Relaxed structures: F-43m SiC(100) on Fm-3m KF(100)

8 cells of SiC(100) on 5 of KF(100), with [001] along [01-3]; the film is strained by −4.1% and −4.1% in the plane and +2.9% along its normal. The learned potential PET-MAD placed the film on the substrate, for up to three pairs of terminations. DFT then relaxed up to 6 Å on each side of the interface, with the rest of the substrate held and the rest of the film rigid, and the same atoms of each slab alone.

The interface (72 C, 35 F, 35 K and 72 Si atoms), relaxed in r2SCAN+rVV10:
214
Lattice="3.7311 7.4622 0 -7.4622 3.7311 0 0 0 53.76" pbc="T T F"
K 0 0 6.619
F -1.866 1.864 6.642
K -3.731 3.731 6.619
K 0 3.731 6.619
F -5.597 5.595 6.642
F -1.866 5.595 6.642
F 1.865 5.595 6.642
K -3.731 7.462 6.619
K 0 7.462 6.619
F -1.866 9.326 6.642
F 0.004 0.005 9.253
K -1.857 1.873 9.266
F -3.728 3.736 9.253
F 0.004 3.737 9.253
K -5.588 5.604 9.266
K -1.857 5.604 9.266
K 1.875 5.604 9.266
F -3.728 7.468 9.253
F 0.004 7.468 9.253
K -1.857 9.335 9.266
K 0 0 11.909
F -1.866 1.866 11.909
K -3.731 3.731 11.909
K 0 3.731 11.909
F -5.597 5.597 11.909
F -1.866 5.597 11.909
F 1.866 5.597 11.909
K -3.731 7.462 11.909
K 0 7.462 11.909
F -1.866 9.328 11.909
F 0 0 14.548
K -1.866 1.866 14.548
F -3.731 3.731 14.548
F 0 3.731 14.548
K -5.597 5.597 14.548
K -1.866 5.597 14.548
K 1.866 5.597 14.548
F -3.731 7.462 14.548
F 0 7.462 14.548
K -1.866 9.328 14.548
K 0 0 17.186
F -1.866 1.866 17.186
K -3.731 3.731 17.186
K 0 3.731 17.186
F -5.597 5.597 17.186
F -1.866 5.597 17.186
F 1.866 5.597 17.186
K -3.731 7.462 17.186
K 0 7.462 17.186
F -1.866 9.328 17.186
F -0.003 0.005 19.848
K -1.864 1.871 19.846
F 0.002 3.734 19.849
K -5.594 5.598 19.838
K -1.862 5.602 19.846
K 1.865 5.601 19.846
F -3.73 7.467 19.849
F 0.002 7.469 19.849
K -1.864 9.336 19.839
F -3.725 3.736 19.851
K 0.001 0.008 22.495
F -1.861 1.875 22.48
K -3.725 3.738 22.503
K 0.006 3.73 22.494
F -5.582 5.599 22.451
F -1.852 5.613 22.475
F 1.86 5.598 22.477
K -3.729 7.469 22.489
K 0.003 7.481 22.493
F -1.874 9.339 22.453
Si 0.947 2.87 26.127
Si -2.851 4.695 26.129
Si 2.988 6.659 26.129
Si -0.795 8.491 26.126
C 0.747 3.664 27.792
C -2.463 3.963 27.791
C -2.985 5.526 27.787
C -6.195 5.833 27.789
C 2.615 7.396 27.792
C -0.595 7.696 27.792
C -1.115 9.257 27.789
C -4.326 9.565 27.788
Si 0.076 1.018 28.775
Si -3.655 2.879 28.776
Si -0.859 3.816 28.769
Si 1.942 4.749 28.764
Si -4.59 5.681 28.77
Si -1.79 6.61 28.763
Si 1.011 7.543 28.77
Si -2.72 9.409 28.77
C -0.46 2.394 29.905
C -4.191 4.259 29.904
C -1.255 5.238 29.903
C 1.407 6.122 29.904
C -4.985 7.104 29.902
C -2.325 7.986 29.902
C 0.612 8.965 29.905
C -3.119 10.832 29.904
Si 1.009 2.883 30.985
Si -2.722 4.748 30.985
Si 2.874 6.611 30.985
Si -0.857 8.476 30.985
Si -1.789 1.948 31.066
Si -5.521 3.814 31.065
Si 0.076 5.679 31.065
Si -3.655 7.545 31.064
C -2.261 3.364 32.141
C 0.548 4.265 32.141
C -5.992 5.229 32.14
C -3.184 6.131 32.141
C -0.395 7.094 32.141
C 2.413 7.995 32.141
C -4.126 8.959 32.141
C -1.318 9.861 32.14
Si 0.076 1.016 33.258
Si -3.655 2.881 33.258
Si -0.857 3.814 33.258
Si 1.942 4.747 33.258
Si -4.588 5.68 33.258
Si -1.789 6.612 33.258
Si 1.009 7.545 33.258
Si -2.722 9.411 33.258
C -0.39 2.415 34.377
C -4.121 4.28 34.377
C -1.323 5.213 34.377
C 1.475 6.146 34.377
C -5.054 7.079 34.377
C -2.256 8.011 34.377
C 0.543 8.944 34.377
C -3.189 10.81 34.377
Si -1.789 1.948 35.496
Si 1.009 2.881 35.496
Si -5.521 3.814 35.496
Si -2.722 4.747 35.496
Si 0.076 5.68 35.496
Si 2.874 6.612 35.496
Si -3.655 7.545 35.496
Si -0.857 8.478 35.496
C -2.256 3.348 36.615
C 0.543 4.28 36.615
C -5.987 5.213 36.615
C -3.189 6.146 36.615
C -0.39 7.079 36.615
C 2.408 8.011 36.615
C -4.121 8.944 36.615
C -1.323 9.877 36.615
Si 0.076 1.016 37.735
Si -3.655 2.881 37.735
Si -0.857 3.814 37.735
Si 1.942 4.747 37.735
Si -4.588 5.68 37.735
Si -1.789 6.612 37.735
Si 1.009 7.545 37.735
Si -2.722 9.411 37.735
C -0.39 2.415 38.854
C -4.121 4.28 38.854
C -1.323 5.213 38.854
C 1.475 6.146 38.854
C -5.054 7.079 38.854
C -2.256 8.011 38.854
C 0.543 8.944 38.854
C -3.189 10.81 38.854
Si -1.789 1.948 39.973
Si 1.009 2.881 39.973
Si -5.521 3.814 39.973
Si -2.722 4.747 39.973
Si 0.076 5.68 39.973
Si 2.874 6.612 39.973
Si -3.655 7.545 39.973
Si -0.857 8.478 39.973
C -2.271 3.343 41.088
C 0.557 4.285 41.088
C -6.002 5.208 41.088
C -3.174 6.151 41.088
C -0.405 7.074 41.088
C 2.423 8.016 41.088
C -4.136 8.939 41.088
C -1.309 9.882 41.088
Si 0.075 1.015 42.243
Si -3.656 2.881 42.243
Si -0.857 3.813 42.169
Si 1.941 4.746 42.243
Si -4.588 5.679 42.169
Si -1.79 6.612 42.243
Si 1.008 7.544 42.169
Si -2.723 9.41 42.169
C -0.412 2.48 43.328
C -4.143 4.346 43.328
C -1.301 5.147 43.328
C 1.453 6.211 43.328
C -5.032 7.012 43.328
C -2.278 8.077 43.328
C 0.564 8.878 43.328
C -3.167 10.743 43.328
Si -1.789 1.948 44.465
Si 1.009 2.881 44.464
Si -5.52 3.813 44.465
Si -2.722 4.747 44.464
Si 0.077 5.679 44.465
Si 2.875 6.612 44.464
Si -3.654 7.545 44.465
Si -0.856 8.478 44.464
C -0.716 0.751 45.446
C -4.447 2.617 45.446
C -2.86 3.146 45.446
C 1.15 4.482 45.446
C -6.591 5.011 45.446
C -2.581 6.348 45.446
C -0.995 6.877 45.446
C -4.726 8.742 45.446
Si 0.069 1.029 47.109
Si -3.662 2.895 47.109
Si 1.935 4.76 47.109
Si -1.797 6.626 47.109

The strained slab of F-43m SiC(100) alone (72 C and 72 Si atoms), relaxed in r2SCAN+rVV10:
144
Lattice="3.7311 7.4622 0 -7.4622 3.7311 0 0 0 34.56" pbc="T T F"
Si 1.017 2.884 6.785
Si -2.714 4.749 6.785
Si 2.883 6.615 6.785
Si -0.848 8.48 6.785
C 0.752 3.656 8.454
C -2.461 3.969 8.454
C -2.979 5.522 8.454
C -6.192 5.835 8.454
C 2.618 7.388 8.454
C -0.596 7.7 8.453
C -1.113 9.253 8.454
C -4.327 9.566 8.454
Si 0.078 1.014 9.433
Si -3.653 2.88 9.433
Si -0.854 3.812 9.433
Si 1.944 4.745 9.433
Si -4.586 5.678 9.433
Si -1.787 6.611 9.433
Si 1.011 7.543 9.433
Si -2.72 9.409 9.433
C -0.458 2.39 10.568
C -4.189 4.255 10.568
C -1.25 5.235 10.567
C 1.407 6.121 10.568
C -4.982 7.1 10.567
C -2.324 7.987 10.568
C 0.615 8.966 10.567
C -3.117 10.832 10.568
Si 1.011 2.879 11.648
Si -2.72 4.745 11.648
Si 2.877 6.61 11.648
Si -0.854 8.476 11.648
Si -1.787 1.947 11.729
Si -5.518 3.812 11.729
Si 0.078 5.678 11.729
Si -3.653 7.543 11.729
C -2.259 3.362 12.804
C 0.55 4.263 12.804
C -5.99 5.227 12.805
C -3.181 6.128 12.804
C -0.393 7.093 12.805
C 2.416 7.994 12.805
C -4.124 8.958 12.804
C -1.315 9.859 12.804
Si 0.079 1.013 13.921
Si -3.652 2.879 13.921
Si -0.854 3.812 13.921
Si 1.944 4.745 13.921
Si -4.585 5.677 13.921
Si -1.787 6.61 13.921
Si 1.011 7.543 13.921
Si -2.72 9.408 13.921
C -0.388 2.413 15.04
C -4.119 4.278 15.04
C -1.321 5.211 15.04
C 1.478 6.144 15.04
C -5.052 7.076 15.04
C -2.253 8.009 15.04
C 0.545 8.942 15.04
C -3.186 10.807 15.04
Si -1.787 1.946 16.16
Si 1.011 2.879 16.16
Si -5.518 3.812 16.16
Si -2.72 4.745 16.16
Si 0.079 5.677 16.16
Si 2.877 6.61 16.16
Si -3.653 7.543 16.16
Si -0.854 8.476 16.16
C -2.253 3.345 17.279
C 0.545 4.278 17.279
C -5.984 5.211 17.279
C -3.186 6.144 17.279
C -0.388 7.076 17.279
C 2.41 8.009 17.279
C -4.119 8.942 17.279
C -1.321 9.875 17.279
Si 0.079 1.013 18.398
Si -3.652 2.879 18.398
Si -0.854 3.812 18.398
Si 1.944 4.745 18.398
Si -4.585 5.677 18.398
Si -1.787 6.61 18.398
Si 1.011 7.543 18.398
Si -2.72 9.408 18.398
C -0.388 2.413 19.517
C -4.119 4.278 19.517
C -1.321 5.211 19.517
C 1.478 6.144 19.517
C -5.052 7.076 19.517
C -2.253 8.009 19.517
C 0.545 8.942 19.517
C -3.186 10.807 19.517
Si -1.787 1.946 20.637
Si 1.011 2.879 20.637
Si -5.518 3.812 20.637
Si -2.72 4.745 20.637
Si 0.079 5.677 20.637
Si 2.877 6.61 20.637
Si -3.653 7.543 20.637
Si -0.854 8.476 20.637
C -2.268 3.34 21.752
C 0.559 4.283 21.752
C -6 5.206 21.752
C -3.172 6.149 21.752
C -0.403 7.071 21.752
C 2.425 8.014 21.752
C -4.134 8.937 21.752
C -1.306 9.88 21.752
Si -0.855 3.811 22.833
Si -4.586 5.676 22.833
Si 1.011 7.542 22.833
Si -2.72 9.408 22.833
Si 0.078 1.013 22.907
Si -3.653 2.878 22.907
Si 1.943 4.744 22.907
Si -1.788 6.609 22.907
C -0.41 2.478 23.992
C -4.141 4.343 23.992
C -1.299 5.144 23.991
C 1.456 6.209 23.992
C -5.03 7.01 23.991
C -2.275 8.075 23.992
C 0.567 8.875 23.991
C -3.164 10.741 23.991
Si -1.786 1.946 25.128
Si 1.012 2.879 25.128
Si -5.518 3.811 25.128
Si -2.72 4.744 25.128
Si 0.079 5.677 25.128
Si 2.877 6.61 25.128
Si -3.652 7.542 25.128
Si -0.854 8.475 25.128
C -0.713 0.749 26.11
C -4.444 2.615 26.11
C -2.858 3.143 26.11
C 1.152 4.48 26.11
C -6.589 5.009 26.11
C -2.579 6.346 26.11
C -0.992 6.875 26.11
C -4.723 8.74 26.11
Si 0.071 1.027 27.773
Si -3.66 2.893 27.773
Si 1.937 4.758 27.773
Si -1.794 6.624 27.773

The interface (72 C, 35 F, 35 K and 72 Si atoms), relaxed in r2SCAN+rVV10:
214
Lattice="3.7311 7.4622 0 -7.4622 3.7311 0 0 0 51.84" pbc="T T F"
K 0 0 6.594
F -1.866 1.864 6.617
K -3.731 3.731 6.594
K 0 3.731 6.594
F -5.597 5.595 6.617
F -1.866 5.595 6.617
F 1.865 5.595 6.617
K -3.731 7.462 6.594
K 0 7.462 6.594
F -1.866 9.326 6.617
F 0.004 0.005 9.228
K -1.857 1.873 9.241
F -3.728 3.736 9.228
F 0.004 3.737 9.228
K -5.588 5.604 9.241
K -1.857 5.604 9.241
K 1.875 5.604 9.241
F -3.728 7.468 9.228
F 0.004 7.468 9.228
K -1.857 9.335 9.241
K 0 0 11.884
F -1.866 1.866 11.884
K -3.731 3.731 11.884
K 0 3.731 11.884
F -5.597 5.597 11.884
F -1.866 5.597 11.884
F 1.866 5.597 11.884
K -3.731 7.462 11.884
K 0 7.462 11.884
F -1.866 9.328 11.884
F 0 0 14.523
K -1.866 1.866 14.523
F -3.731 3.731 14.523
F 0 3.731 14.523
K -5.597 5.597 14.523
K -1.866 5.597 14.523
K 1.866 5.597 14.523
F -3.731 7.462 14.523
F 0 7.462 14.523
K -1.866 9.328 14.523
K 0 0 17.161
F -1.866 1.866 17.161
K -3.731 3.731 17.161
K 0 3.731 17.161
F -5.597 5.597 17.161
F -1.866 5.597 17.161
F 1.866 5.597 17.161
K -3.731 7.462 17.161
K 0 7.462 17.161
F -1.866 9.328 17.161
K -1.828 1.867 19.83
F -3.704 3.747 19.798
F 0.028 3.746 19.84
F -7.413 3.755 19.842
K 1.906 5.619 19.812
F 0.027 7.477 19.841
K -1.85 9.325 19.821
K -5.572 5.615 19.861
K -1.833 5.618 19.856
F -3.712 7.454 19.853
K -3.662 3.712 22.394
F 1.949 5.665 22.391
F -1.825 9.313 22.442
F -1.742 1.878 22.482
K -7.364 3.742 22.519
K 0.067 3.796 22.482
K -3.697 7.496 22.539
K 0.081 7.504 22.509
F -5.535 5.623 22.642
F -1.815 5.638 22.567
C -3.849 3.581 25.223
C 1.406 4.119 25.259
Si -3.863 5.393 25.841
Si -6.038 6.01 25.828
C -6.773 4.276 25.898
C -3.136 7.139 25.924
Si -5.315 2.871 26.028
Si -4.58 8.585 26.045
Si -2.359 3.377 26.24
Si -0.113 4.33 26.244
Si -1.217 7.236 26.203
Si 2.517 7.939 26.223
C -2.015 1.844 27.226
C -0.425 5.865 27.228
C 2.529 6.405 27.183
C -1.239 8.768 27.174
C -6.028 3.949 27.335
C -3.87 7.479 27.334
C 0.635 3.008 27.378
C -3.064 4.696 27.395
Si 1.074 6.159 28.324
Si 0.214 9.012 28.32
Si -0.711 2.418 28.437
Si -4.536 4.347 28.405
Si -1.729 5.297 28.443
Si -5.364 7.093 28.403
Si -2.57 8.135 28.427
Si -3.592 10.777 28.433
C -0.305 1.012 29.542
C -4.027 2.916 29.496
C -1.217 3.856 29.516
C 1.589 4.793 29.495
C -2.133 6.706 29.543
C 0.646 7.587 29.458
C -4.95 5.721 29.557
C -3.085 9.453 29.571
Si -2.626 3.394 30.629
Si 0.19 4.318 30.63
Si -6.355 5.244 30.648
Si -3.545 6.202 30.647
Si -0.73 7.13 30.638
Si 2.023 8.047 30.637
Si -4.499 8.985 30.649
Si -1.669 9.92 30.65
C -2.152 1.991 31.756
C 0.647 2.924 31.756
C -5.883 3.857 31.756
C -3.084 4.789 31.756
C -0.286 5.722 31.756
C 2.512 6.655 31.756
C -4.017 7.588 31.756
C -1.219 8.52 31.756
Si -0.752 2.457 32.875
Si -4.484 4.323 32.875
Si -1.685 5.256 32.875
Si 1.113 6.189 32.875
Si -5.416 7.121 32.875
Si -2.618 8.054 32.875
Si 0.18 8.987 32.875
Si -3.551 10.852 32.875
C -0.286 1.058 33.995
C -4.017 2.924 33.995
C -1.219 3.857 33.995
C 1.58 4.789 33.995
C -4.95 5.722 33.995
C -2.152 6.655 33.995
C 0.647 7.588 33.995
C -3.084 9.453 33.995
Si -2.618 3.39 35.114
Si 0.18 4.323 35.114
Si -6.349 5.256 35.114
Si -3.551 6.189 35.114
Si -0.752 7.121 35.114
Si 2.046 8.054 35.114
Si -4.484 8.987 35.114
Si -1.685 9.92 35.114
C -2.152 1.991 36.233
C 0.647 2.924 36.233
C -5.883 3.857 36.233
C -3.084 4.789 36.233
C -0.286 5.722 36.233
C 2.512 6.655 36.233
C -4.017 7.588 36.233
C -1.219 8.52 36.233
Si -0.752 2.457 37.352
Si -4.484 4.323 37.352
Si -1.685 5.256 37.352
Si 1.113 6.189 37.352
Si -5.416 7.121 37.352
Si -2.618 8.054 37.352
Si 0.18 8.987 37.352
Si -3.551 10.852 37.352
C -0.286 1.058 38.472
C -4.017 2.924 38.472
C -1.219 3.857 38.472
C 1.58 4.789 38.472
C -4.95 5.722 38.472
C -2.152 6.655 38.472
C 0.647 7.588 38.472
C -3.084 9.453 38.472
Si -2.616 3.385 39.592
Si 0.179 4.328 39.592
Si -6.347 5.25 39.592
Si -3.552 6.194 39.592
Si -0.751 7.116 39.592
Si 2.044 8.059 39.592
Si -4.482 8.982 39.592
Si -1.687 9.925 39.592
C -2.152 1.991 40.715
C 0.647 2.924 40.691
C -5.883 3.856 40.715
C -3.085 4.789 40.691
C -0.286 5.722 40.715
C 2.512 6.655 40.691
C -4.018 7.587 40.715
C -1.219 8.52 40.691
Si -0.738 2.462 41.832
Si -4.469 4.327 41.832
Si -1.7 5.25 41.832
Si 1.127 6.193 41.832
Si -5.431 7.115 41.832
Si -2.604 8.058 41.832
Si 0.166 8.981 41.832
Si -3.565 10.847 41.832
C -0.287 1.057 42.941
C -4.019 2.922 42.941
C -1.222 3.856 42.94
C 1.578 4.788 42.941
C -4.953 5.721 42.94
C -2.153 6.654 42.941
C 0.644 7.587 42.94
C -3.087 9.452 42.94
Si -2.603 3.339 44.093
Si 0.161 4.371 44.09
Si -6.334 5.204 44.093
Si -3.57 6.236 44.09
Si -0.738 7.07 44.093
Si 2.027 8.102 44.09
Si -4.469 8.935 44.093
Si -1.704 9.967 44.09
C 0.64 2.921 45.032
C -3.091 4.786 45.032
C 2.505 6.652 45.032
C -1.226 8.517 45.032

The strained slab of F-43m SiC(100) alone (72 C and 72 Si atoms), relaxed in r2SCAN+rVV10:
144
Lattice="3.7311 7.4622 0 -7.4622 3.7311 0 0 0 33.6" pbc="T T F"
C 0.045 0.624 6.965
C -3.686 2.49 6.964
C 1.337 5.255 6.961
C -2.394 7.121 6.962
Si -2.427 3.437 7.889
Si 0.078 4.312 7.89
Si -6.158 5.302 7.89
Si -3.653 6.177 7.89
Si -0.852 7.122 7.892
Si 2.231 8.087 7.892
Si -4.583 8.988 7.892
Si -1.5 9.952 7.892
C -2.06 1.985 9.025
C 0.69 2.941 9.014
C -5.791 3.85 9.025
C -3.041 4.807 9.014
C -0.292 5.762 9.025
C 2.555 6.672 9.041
C -4.023 7.628 9.025
C -1.176 8.538 9.041
Si 1.131 6.202 10.134
Si -2.6 8.067 10.134
Si 0.248 9.008 10.134
Si -3.483 10.873 10.134
Si -0.676 2.462 10.152
Si -4.407 4.328 10.152
Si -1.676 5.285 10.152
Si -5.407 7.151 10.152
C -0.228 1.067 11.266
C -3.959 2.932 11.266
C -1.176 3.873 11.251
C 1.608 4.815 11.266
C -4.907 5.739 11.251
C -2.124 6.68 11.266
C 0.69 7.605 11.255
C -3.041 9.47 11.255
Si -2.568 3.406 12.381
Si 0.216 4.341 12.381
Si -6.299 5.272 12.381
Si -3.515 6.207 12.381
Si -0.713 7.141 12.375
Si 2.093 8.069 12.375
Si -4.444 9.006 12.375
Si -1.638 9.934 12.375
C -2.109 2.008 13.493
C 0.69 2.941 13.493
C -5.84 3.874 13.493
C -3.041 4.806 13.493
C -0.243 5.739 13.493
C 2.555 6.672 13.493
C -3.974 7.605 13.493
C -1.176 8.537 13.493
Si -0.71 2.474 14.612
Si -4.441 4.34 14.612
Si -1.642 5.273 14.612
Si 1.156 6.206 14.612
Si -5.373 7.138 14.612
Si -2.575 8.071 14.612
Si 0.223 9.004 14.612
Si -3.508 10.87 14.612
C -0.243 1.075 15.731
C -3.974 2.941 15.731
C -1.176 3.874 15.731
C 1.622 4.806 15.731
C -4.907 5.739 15.731
C -2.109 6.672 15.731
C 0.69 7.605 15.731
C -3.041 9.47 15.731
Si -2.575 3.407 16.85
Si 0.223 4.34 16.85
Si -6.306 5.273 16.85
Si -3.508 6.206 16.85
Si -0.71 7.138 16.85
Si 2.089 8.071 16.85
Si -4.441 9.004 16.85
Si -1.642 9.937 16.85
C -2.109 2.008 17.97
C 0.69 2.941 17.97
C -5.84 3.874 17.97
C -3.041 4.806 17.97
C -0.243 5.739 17.97
C 2.555 6.672 17.97
C -3.974 7.605 17.97
C -1.176 8.537 17.97
Si -0.71 2.474 19.089
Si -4.441 4.34 19.089
Si -1.642 5.273 19.089
Si 1.156 6.206 19.089
Si -5.373 7.138 19.089
Si -2.575 8.071 19.089
Si 0.223 9.004 19.089
Si -3.508 10.87 19.089
C -0.243 1.075 20.208
C -3.974 2.941 20.208
C -1.176 3.874 20.208
C 1.622 4.806 20.208
C -4.907 5.739 20.208
C -2.109 6.672 20.208
C 0.69 7.605 20.208
C -3.041 9.47 20.208
Si -2.573 3.402 21.329
Si 0.222 4.345 21.328
Si -6.304 5.268 21.329
Si -3.509 6.211 21.328
Si -0.708 7.133 21.329
Si 2.087 8.076 21.328
Si -4.439 8.999 21.329
Si -1.644 9.942 21.328
C 0.689 2.941 22.428
C -3.042 4.806 22.428
C 2.555 6.672 22.428
C -1.176 8.537 22.428
C -2.109 2.008 22.452
C -5.84 3.873 22.452
C -0.244 5.739 22.452
C -3.975 7.604 22.452
Si -0.695 2.479 23.569
Si -4.426 4.344 23.569
Si -1.657 5.267 23.568
Si 1.17 6.21 23.569
Si -5.388 7.133 23.568
Si -2.561 8.075 23.569
Si 0.209 8.998 23.568
Si -3.522 10.864 23.568
C -0.245 1.074 24.677
C -3.976 2.94 24.677
C -1.179 3.873 24.677
C 1.621 4.805 24.677
C -4.91 5.738 24.677
C -2.11 6.671 24.677
C 0.687 7.604 24.677
C -3.044 9.469 24.677
Si -2.56 3.356 25.829
Si 0.204 4.388 25.826
Si -6.291 5.221 25.829
Si -3.527 6.254 25.826
Si -0.695 7.087 25.829
Si 2.07 8.119 25.826
Si -4.426 8.953 25.829
Si -1.661 9.985 25.826
C 0.683 2.938 26.769
C -3.048 4.803 26.769
C 2.548 6.669 26.769
C -1.183 8.534 26.769
